Relaxed structures: amorphous Ge23P9Se68

A learned potential made each cell by melting and quenching, and DFT then relaxed it at 0 K.

A cell of the glass, with its volume free (Ge23P8Se67), relaxed in r2SCAN+rVV10:
98
Lattice="14.4691 0 0 0 14.4691 0 0 0 14.4691" pbc="T T T"
Ge 10.614 10.043 0.03
Se 8.163 7.17 0.093
Se 6.902 13.957 0.27
Ge 5.671 2.382 0.493
Se 13.265 5.03 0.55
Ge 7.853 4.844 0.602
Se 14.382 1.762 0.849
Se 13.84 12.712 0.777
Se 8.668 10.877 1.071
P 0.074 6.707 1.442
Se 7.635 1.717 1.687
Se 2.204 5.824 1.652
Se 11.376 5.533 1.829
Se 6.634 7.787 1.792
Se 12.124 9.437 1.761
Se 3.751 2.38 1.963
Ge 3.332 0.077 2.127
Se 2.449 9.671 2.093
P 14.186 14.445 2.139
Se 11.091 1.771 2.397
Ge 12.741 11.535 2.552
Se 7.898 4.093 2.806
Ge 8.136 9.324 2.831
Se 4.944 13.089 3.129
Ge 2.599 7.569 3.238
Se 11.033 13.049 3.192
Ge 11.656 3.851 3.476
P 12.387 0.381 3.62
Se 1.399 14.342 3.612
Se 10.001 8.402 4.028
Se 4.817 7.271 4.134
Se 14.343 10.953 4.17
Se 6.877 10.653 4.365
Se 13.807 3.609 4.454
P 5.05 4.213 4.934
Se 1.015 7.474 4.984
Se 5.375 1.943 5.122
P 4.08 13.414 5.236
Se 10.425 4.599 5.359
Se 8.694 7.753 5.882
P 13.139 11.764 5.921
Se 3.175 11.421 5.956
Se 3.002 4.261 6.114
Se 4.456 7.996 6.331
Ge 12.49 4.085 6.409
Ge 8.05 9.999 6.356
Se 9.96 11.41 6.425
Se 6.098 13.414 6.359
Ge 2.59 6.561 6.547
Se 8.883 1.396 6.594
Se 6.607 4.771 6.564
Se 14.303 13.54 6.726
Ge 6.771 2.442 6.956
Se 13.604 9.852 7.089
Se 13.148 6.086 7.471
Ge 1.895 12.676 7.518
Se 12.361 2.269 7.929
Se 2.854 0.31 8.042
Se 6.583 9.812 8.212
Ge 10.029 2.481 8.353
Ge 5.115 14.202 8.415
Se 9.234 4.677 8.774
Se 1.964 7.114 8.782
Ge 10.212 11.511 8.777
Se 1.343 3.25 8.898
Ge 0.346 5.406 9.018
Se 5.973 1.824 9.122
Ge 13.808 10.798 9.225
Se 1.578 11.452 9.532
Se 8.625 13.101 9.518
Se 12.199 12.543 9.579
Se 9.909 9.371 9.765
Ge 6.983 11.466 9.913
Se 5.025 12.757 10.311
Se 9.573 1.706 10.543
Se 13.632 9.073 10.824
P 8.624 3.796 10.856
Ge 0.46 3.144 11.119
Se 13.967 5.31 11.227
Ge 11.46 9.651 11.546
Se 13.218 1.549 11.578
Se 7.416 10.165 11.873
Se 0.203 14.216 11.938
P 4.127 9.614 11.971
Se 10.148 4.803 12.202
Se 2.226 2.881 12.733
Se 2.234 10.655 12.768
Se 11.294 11.632 12.856
Se 5.581 10.954 13.115
Se 5.881 0.9 13.154
Se 10.768 8.074 13.161
Se 3.958 7.699 13.251
Ge 1.421 0.848 13.658
Se 9.315 3.341 13.88
Se 0.164 7.817 13.926
Se 5.619 4.618 14.253
Ge 2.217 8.879 14.332
Se 2.892 13.65 14.459

A cell of the glass, with its volume free (Ge23P10Se69), relaxed in r2SCAN+rVV10:
102
Lattice="14.5023 0 0 0 14.5023 0 0 0 14.5023" pbc="T T T"
Se 0.594 2.548 0.061
P 12.94 8.276 0.072
Se 8.027 8.787 0.058
Se 4.737 9.827 0.344
Ge 11.979 0.918 0.393
Se 12.814 10.575 0.375
Se 10.625 2.854 0.599
Se 5.231 6.22 0.987
P 6.16 8.29 1.233
Se 3.535 3.709 1.274
Ge 10.329 5.641 1.353
Ge 7.125 12.985 1.352
Se 12.817 5.498 1.552
Se 8.152 0.58 1.654
Ge 3.736 0.005 1.789
Ge 0.483 1.597 2.247
P 12.747 7.693 2.193
Se 10.512 8.042 2.152
Se 8.502 11.344 2.416
Se 1.521 13.957 2.419
Se 2.109 9.917 2.508
Se 5.1 12.71 2.592
Se 12.735 1.004 2.669
Se 4.658 2.046 2.66
Se 1.138 6.561 2.962
Ge 2.458 4.616 3.22
Se 7.721 4.493 3.343
Ge 5.84 5.949 3.316
Se 6.53 8.294 3.452
P 2.739 8.042 3.699
Ge 8.136 0.188 3.988
Se 0.987 2.979 4.127
Se 13.899 11.561 4.073
Se 11.043 13.081 4.346
P 8.88 12.456 4.364
Ge 1.58 10.803 4.65
Se 5.87 0.387 4.822
Se 4.178 5.167 4.815
Se 9.587 1.754 4.991
Se 2.912 12.722 5.222
Ge 7.875 3.364 5.461
Se 12.095 6.376 5.548
Se 10.812 9.429 5.498
Ge 12.145 11.384 5.632
Se 1.91 8.773 5.768
Se 6.884 11.329 5.968
Se 6.209 2.029 6.48
Se 0.382 0.131 6.694
Se 12.349 3.001 6.777
P 12.268 8.28 6.834
Se 0.998 5.41 6.864
Se 6.814 6.305 7.071
Se 8.597 4.805 7.232
Ge 13.17 5.177 7.255
P 8.644 11.733 7.382
Ge 3.596 12.114 7.41
Se 5.239 10.418 7.46
Se 12.471 11.64 7.938
Se 3.927 3.772 8.018
Ge 13.743 1.672 8.131
Ge 0.03 12.801 8.182
Se 1.652 11.068 8.343
Se 4.029 14.322 8.266
Se 8.7 9.695 8.492
Se 4.051 7.642 8.615
Se 11.041 7.672 8.705
Ge 5.241 5.581 8.792
Se 7.459 13.025 8.816
Ge 1.822 4.478 8.864
Se 12.781 6.209 9.365
Se 12.353 0.487 9.628
Se 0.512 2.772 9.805
P 2.14 7.782 9.885
Se 8.364 1.873 9.994
Se 14.21 13.717 10.345
P 4.997 14.159 10.373
Se 9.154 12.947 10.464
Ge 8.774 10.602 10.701
Se 9.996 3.347 10.818
Se 6.286 5.254 10.883
Se 1.959 5.754 10.878
Se 4.452 1.809 10.972
Se 13.765 9.855 11.14
Se 6.496 10.004 11.148
Se 3.163 13.007 11.106
Ge 6.57 2.895 11.186
Se 3.06 8.992 11.608
Se 10.166 9.405 12.223
Se 11.679 13.087 12.327
Ge 12.139 10.754 12.642
Ge 1.062 9.698 12.717
Ge 9.446 3.66 13.135
Se 9.885 5.927 13.338
P 3.544 12.405 13.294
Se 13.905 0.82 13.506
Se 7.221 2.82 13.463
Ge 6.603 10.381 13.458
Se 7.176 12.674 13.523
Se 1.346 11.877 13.756
Se 3.705 0.094 13.922
Se 0.712 7.924 14.222
Se 10.548 13.578 14.342

A cell of the glass, with its volume free (Ge23P8Se67), relaxed in r2SCAN+rVV10:
98
Lattice="14.2844 0 0 0 14.2844 0 0 0 14.2844" pbc="T T T"
Ge 11.58 4.789 0.33
Se 2.893 5.007 0.303
Se 6.153 12.606 0.342
Ge 10.416 1.235 0.512
Se 5.223 9.145 0.712
Se 12.226 8.284 1.12
Ge 2.095 10.84 1.436
Se 6.534 4.496 1.533
Se 3.76 1.186 1.632
Se 14.15 11.617 1.652
Se 11.34 2.944 1.837
Ge 2.604 3.366 1.917
P 8.609 5.405 1.861
Se 12.788 6.151 1.865
Se 0.48 2.34 1.995
Se 1.94 8.551 2.129
Ge 5.529 11.097 2.067
Se 9.752 13.849 2.092
Se 7.149 2.36 2.254
Se 7.917 7.546 2.253
P 1.637 0.399 2.384
Se 3.506 11.857 3.087
Se 7.216 10.889 3.674
Se 10.783 9.329 3.869
P 10.241 0.768 3.993
Se 3.359 4.099 4.042
Se 14.074 11.245 3.979
Se 12.397 0.013 4.239
Ge 0.951 9.143 4.197
Ge 9.095 7.712 4.312
Se 7.626 3.089 4.489
Se 4.708 7.663 4.519
Se 1.987 0.344 4.611
Se 13.97 7.279 4.892
Se 10.21 5.703 4.969
Ge 1.978 2.631 5.335
Ge 6.179 9.416 5.261
Se 14.07 3.495 5.517
Se 9.075 13.765 5.462
Ge 12.097 8.53 5.656
Se 5.341 0.398 5.943
Ge 7.526 1.25 5.954
Ge 13.013 1.456 6.033
Se 2.221 9.707 6.172
Se 8.013 8.403 6.321
Se 4.417 6.805 6.658
Se 12.482 10.633 6.699
Se 10.936 6.835 6.909
Se 5.088 10.538 7.057
Se 11.141 2.36 7.161
P 2.3 7.698 7.279
Se 14.188 14.186 7.394
Se 2.909 2.636 7.502
Se 8.068 2.616 7.835
Se 6.909 11.762 7.979
Ge 5.397 13.605 8.056
Se 3.165 12.743 8.4
Ge 1.254 1.387 8.674
P 6.056 2.689 8.949
Se 13.598 7.683 8.879
Ge 12.693 9.894 8.936
Se 3.074 8.46 9.314
Ge 11.961 1.975 9.371
Se 7.467 7.729 9.523
Se 10.394 10.214 9.484
Se 14.114 2.887 9.84
Se 11.674 13.865 9.798
Se 6.064 0.584 9.922
Ge 5.479 6.06 10.142
Se 0.144 10.999 10.084
Se 2.428 14.184 10.124
Ge 0.918 8.738 10.313
Se 6.863 3.925 10.647
Se 2.659 4.794 10.723
Se 10.499 3.214 10.786
Se 12.971 5.54 11.121
Se 5.634 10.592 11.247
P 9.048 1.548 11.3
Ge 6.949 8.555 11.591
P 10.491 14.185 11.663
Se 11.382 7.086 11.785
Ge 10.197 10.514 11.831
Se 9.001 12.597 12.114
Ge 2.96 3.604 12.588
Se 5.629 6.869 12.553
Se 0.863 8.022 12.584
Se 4.972 2.275 12.845
Se 1.622 1.59 12.892
Se 13.162 4.047 13.021
Ge 12.861 8.455 13.122
Se 8.796 9.087 13.075
Se 12.182 10.77 13.068
Se 12.012 0.302 13.249
Ge 4.918 10.914 13.44
Se 8.495 1.821 13.467
Se 2.557 11.382 13.463
P 3.569 0.66 13.558
Se 9.419 5.598 14.024

A cell of the glass, with its volume free (Ge23P10Se69), relaxed in r2SCAN+rVV10:
102
Lattice="14.4484 0 0 0 14.4484 0 0 0 14.4484" pbc="T T T"
Se 13.25 2.759 0.033
Se 10.571 5.651 0.034
Se 7.916 8.961 0.002
Se 4.949 11.557 0.659
Ge 8.904 4.199 0.916
Se 4.454 7.771 0.946
Ge 12.395 4.669 1.111
Se 13.984 6.475 1.283
Se 9.611 1.989 1.397
Ge 13.311 12.548 1.524
Se 12.181 10.48 1.859
Ge 1.532 4.712 2.156
Se 8.443 12.082 2.195
Se 1.858 1.499 2.29
Se 5.423 3.322 2.427
Se 1.161 12.372 2.357
Se 5.374 14.219 2.539
Se 4.174 10.585 2.724
Se 8.132 5.431 2.802
Se 11.895 13.938 2.828
Ge 10.654 11.909 3.04
Ge 4.004 1.585 3.248
Se 11.844 3.859 3.3
Se 3.36 6.012 3.322
Ge 13.483 7.112 3.569
Se 11.189 7.759 3.629
Se 0.538 8.914 3.594
Ge 10.276 5.568 3.901
Se 7.331 8.803 3.986
Ge 4.7 12.506 4.007
Ge 7.955 11.08 4.296
Se 0.537 1.108 4.372
P 0.961 13.317 4.373
Se 7.775 1.769 4.46
P 6.103 3.329 4.625
Ge 2.265 7.595 4.633
Se 14.202 5.361 5.063
Se 10.147 11.168 5.237
Se 4.241 2.224 5.495
Se 3.596 9.386 5.539
Se 2.926 13.158 5.515
Se 6.384 12.18 5.691
P 13.755 12.596 5.691
Ge 5.807 8.48 5.778
Se 9.906 5.383 6.246
Se 5.973 6.174 6.275
Se 1.263 6.515 6.473
Ge 8.712 2.079 6.592
Se 10.786 3.277 6.719
Se 0.558 10.977 6.734
Se 13.88 0.078 6.786
Se 13.233 9.394 6.974
Se 9.342 14.359 7.288
Se 6.5 9.144 7.956
Se 7.109 3.048 8.085
Se 1.323 2.406 8.245
Se 12.638 6.678 8.376
P 6.097 6.933 8.44
Se 5.533 0.084 8.459
P 3.795 4.755 8.997
Se 3.824 7.018 8.989
P 13.802 8.576 9.041
Ge 7.835 0.083 9.111
Se 1.541 4.529 9.242
P 2.818 12.592 9.206
Se 5.064 12.314 9.273
Se 2.249 10.408 9.744
Se 12.064 11.672 9.683
Se 8.288 2.238 10.026
Se 8.433 12.523 10.194
P 14.143 12.505 10.155
Ge 0.975 1.156 10.281
Se 12.419 3.112 10.346
Ge 12.051 5.479 10.346
P 12.156 9.516 10.292
Se 13.258 0.134 10.448
Se 9.685 5.584 10.68
Se 8.707 9.219 10.939
Se 4.83 4.17 11.032
Se 2.539 13.944 11.017
Se 5.188 9.786 11.895
Se 5.451 6.157 12.048
Ge 2.833 9.816 11.999
Se 1.396 2.535 12.148
Se 9.785 7.424 12.077
Se 10.135 1.003 12.183
Se 13.452 5.983 12.198
Ge 13.736 3.604 12.284
Ge 8.946 13.406 12.324
Se 1.844 7.695 12.384
Se 13.111 9.544 12.367
Ge 14.271 11.66 12.399
P 8.225 10.455 12.794
Se 10.122 11.621 13.354
Ge 3.601 6.546 13.534
Se 1.914 11.396 13.525
Se 7.046 14.177 13.547
Se 7.419 3.723 13.563
Ge 8.464 1.61 13.808
Se 13.271 13.392 13.766
Ge 5.587 9.457 14.216
Se 2.688 4.55 14.35

A cell of the glass, with its volume free (Ge23P8Se67), relaxed in r2SCAN+rVV10:
98
Lattice="14.3085 0 0 0 14.3085 0 0 0 14.3085" pbc="T T T"
Se 6.645 4.934 0.108
P 0.486 12.464 0.088
Se 14.052 3.884 0.232
Se 7.914 12.74 0.331
Se 10.3 4.488 0.649
Se 2.053 4.157 0.676
Se 2.496 11.982 0.803
Ge 8.345 0.671 0.97
Ge 6.268 7.081 1.016
Se 12.139 7.922 1.084
Ge 11.537 13.285 1.415
Ge 10.207 6.63 1.719
Se 8.348 8.139 1.688
Se 5.573 10.86 1.944
Se 10.605 11.166 2.033
Se 13.819 13.376 2.026
Se 3.733 9.413 2.075
Se 3.01 0.586 2.179
Se 13.86 6.758 2.158
Se 10.327 0.884 2.295
Se 6.364 1 2.302
Ge 2.382 2.845 2.655
Se 4.58 7.217 2.659
Se 8.22 3.931 3.182
Se 13.711 10.206 3.654
Se 0.313 2.551 3.825
Se 4.038 4.241 3.776
Se 10.65 6.594 4.114
Se 7.879 12.766 4.147
Ge 7.043 2.171 4.237
Ge 14.081 7.952 4.24
Ge 6.271 11.008 4.208
Ge 10.017 11.719 4.282
Se 2.465 11.816 4.358
Ge 2.827 14.181 4.423
Se 6.999 8.882 4.804
Ge 9.683 4.653 4.867
Se 1.951 7.546 5.147
Se 11.728 13.155 5.145
Se 5.041 2.842 5.367
P 4.375 11.701 5.543
Se 1.329 1.356 5.575
Se 11.296 3.006 5.647
Ge 12.577 10.953 5.617
Se 10.442 9.891 5.758
Se 8.259 0.964 6.01
Se 4.722 13.903 5.956
Se 13.008 7.142 6.203
P 9.509 2.61 6.924
Se 8.53 4.62 7.009
Ge 6.055 8.961 6.977
Se 1.378 4.843 7.081
P 0.836 7.097 7.101
Se 3.959 10.224 7.105
Se 14.235 10.814 7.282
Se 5.418 6.707 7.353
Se 7.196 11.919 7.757
P 7.659 9.884 8.359
Se 13.705 1.871 8.573
Se 9.853 1.685 8.908
Ge 0.066 4.143 8.896
Se 2.83 1.621 8.998
Se 12.148 5.106 9.037
Ge 13.156 10.774 9.396
Ge 11.838 2.842 9.626
Se 11.347 12.272 9.639
Ge 5.315 7.214 9.678
Se 6.41 1.327 9.761
P 4.647 2.79 9.845
Se 2.959 7.353 9.917
Se 11.839 8.866 9.952
Se 6.326 9.301 10.25
P 10.131 10.402 10.284
Se 6.414 5.303 10.613
Se 0.78 11.311 10.632
Se 8.57 13.285 10.839
Se 1.121 4.405 11.009
Se 3.819 13.066 11.196
Ge 2.76 0.878 11.26
Se 0.179 7.512 11.812
Ge 6.921 0.363 11.892
Se 11.863 2.437 11.959
Se 4.146 2.633 12.076
P 2.466 7.236 12.175
Ge 14.203 2.87 12.364
Ge 0.594 9.759 12.432
Se 0.76 0.668 12.47
Se 9.359 7.201 12.473
Se 10.535 5.205 12.65
Ge 7.104 6.4 12.576
Se 9.998 10.284 12.62
Ge 9.514 12.567 12.878
Se 5.28 13.294 13
Se 2.811 9.328 13.065
Se 8.13 1.956 13.262
Se 5.817 8.276 13.295
Se 11.55 13.643 13.384
Se 13.591 10.471 14.242

A cell of the glass, with its volume free (Ge23P10Se69), relaxed in r2SCAN+rVV10:
102
Lattice="14.6228 0 0 0 14.6228 0 0 0 14.6228" pbc="T T T"
P 3.097 9.487 0.356
Se 7.103 5.866 0.628
Se 3.104 7.245 0.661
Se 13.622 7.652 0.797
P 5.803 4.01 0.879
Se 0.823 14.074 1.032
Se 1.046 10.584 1.058
Se 8.5 12.405 1.05
Se 13.511 2.696 1.272
Ge 11.332 7.098 1.288
P 4.139 12.181 1.361
Se 6.293 9.544 1.505
Se 11.445 0.373 1.774
Se 9.819 8.8 1.759
P 1.982 12.396 1.982
Se 2.719 2.843 2.15
P 4.181 10.074 2.189
Ge 0.754 1.573 2.297
Ge 6.169 7.283 2.359
Ge 10.36 12.981 2.472
Se 3.883 6.828 2.898
Se 12.078 11.499 2.935
Se 5.128 13.396 2.942
Se 14.145 8.248 3.006
Se 11.555 5.702 3.236
Se 0.607 5.158 3.409
Ge 11.143 9.365 3.899
P 13.48 6.408 4.191
Se 7.642 7.305 4.231
Se 1.648 12.336 4.191
Se 9.145 13.738 4.384
Se 0.348 1.205 4.57
Se 6.424 3.575 4.894
Ge 3.934 12.678 4.861
Ge 0.664 3.526 5.129
Se 9.288 10.106 5.487
Ge 6.563 5.807 5.689
Se 10.924 13.707 5.884
Se 2.827 3.388 6.088
Se 4.755 10.859 6.115
Se 4.559 6.991 6.22
Se 4.36 14.47 6.324
Se 13.507 3.671 6.647
Se 13.01 10.605 6.701
Ge 10.729 11.445 6.71
Se 9.628 2.004 6.795
Se 1.114 6.979 6.865
Ge 7.609 3.254 6.951
Ge 2.944 5.502 7.136
Se 7.949 5.517 7.583
Se 12.048 7.153 7.582
Ge 5.356 12.688 7.552
Se 7.7 12.84 7.649
Se 13.625 14.547 7.571
Ge 13.93 5.733 7.741
Se 1.649 11.674 7.855
Ge 13.967 12.231 8.065
Se 5.844 2.213 8.163
Se 10.882 3.004 8.499
Se 7.475 9.315 8.931
Se 3.688 8.849 9.116
Se 10.342 11.467 9.097
Se 3.213 4.805 9.392
P 8.119 11.467 9.443
Se 4.782 12.634 9.833
Ge 12.069 6.824 9.931
Ge 2.416 12.671 9.869
Ge 14.052 14.576 9.915
P 10.862 1.258 9.984
P 6.887 1.437 10.043
Se 13.954 5.378 10.086
Se 1.751 0.285 10.354
Ge 3.888 6.841 10.367
Se 13.38 12.346 10.375
Se 9.908 6.015 10.514
Se 8.067 3.293 10.67
Se 12.847 1.652 11.039
Se 6.123 6.453 11.083
Se 4.979 1.78 11.236
Ge 6.885 8.704 11.179
Ge 3.349 9.6 11.357
Se 12.195 8.607 11.505
Se 9.717 2.133 11.823
Se 1.87 11.376 11.8
Se 2.416 7.544 12.145
Se 9.87 12.518 12.304
Ge 10.285 7.441 12.354
Se 5.423 10.134 12.388
Se 6.899 13.595 12.879
Se 1.044 2.727 13.029
Se 8.48 8.83 12.974
Ge 5.888 1.067 13.314
Se 11.15 11.156 13.622
Se 4.337 4.385 13.784
Se 13.117 12.518 13.909
Se 10.748 5.797 14.019
P 8.871 13.86 13.976
Se 12.18 14.584 14.148
Se 3.864 0.392 14.295
Ge 2.96 2.577 14.421
Se 14.614 4.225 14.505
Se 7.341 2.51 14.573
